Relaxed structures from a DFT study of a free-standing 0.72 nm thick (110) film of Al3Sc (Pm-3m); 5 atomic layers, both faces Al-terminated

They can include metastable forms, forms that only their symmetry keeps from distorting, and reference structures, such as a clean host or a free molecule. Many lattices were held, and may come from another functional.

A film (8 Al and 2 Sc atoms), relaxed in PBEsol:
10
Lattice="4.0866 0 0 0 5.7793 0 0 0 20.8" pbc="T T F"
Al 2.043 1.393 7.575
Al 2.043 4.386 7.575
Al 0 0 8.794
Sc 0 2.89 9.003
Al 2.043 1.445 10.4
Al 2.043 4.335 10.4
Sc 0 0 11.797
Al 0 2.89 12.006
Al 2.043 1.497 13.225
Al 2.043 4.283 13.225

A film (8 Al and 2 Sc atoms), relaxed in r2SCAN:
10
Lattice="4.0866 0 0 0 5.7793 0 0 0 20.8" pbc="T T F"
Al 2.043 1.377 7.569
Al 2.043 4.402 7.569
Al 0 0 8.783
Sc 0 2.89 8.991
Al 2.043 1.445 10.4
Al 2.043 4.335 10.4
Sc 0 0 11.809
Al 0 2.89 12.017
Al 2.043 1.512 13.231
Al 2.043 4.267 13.231
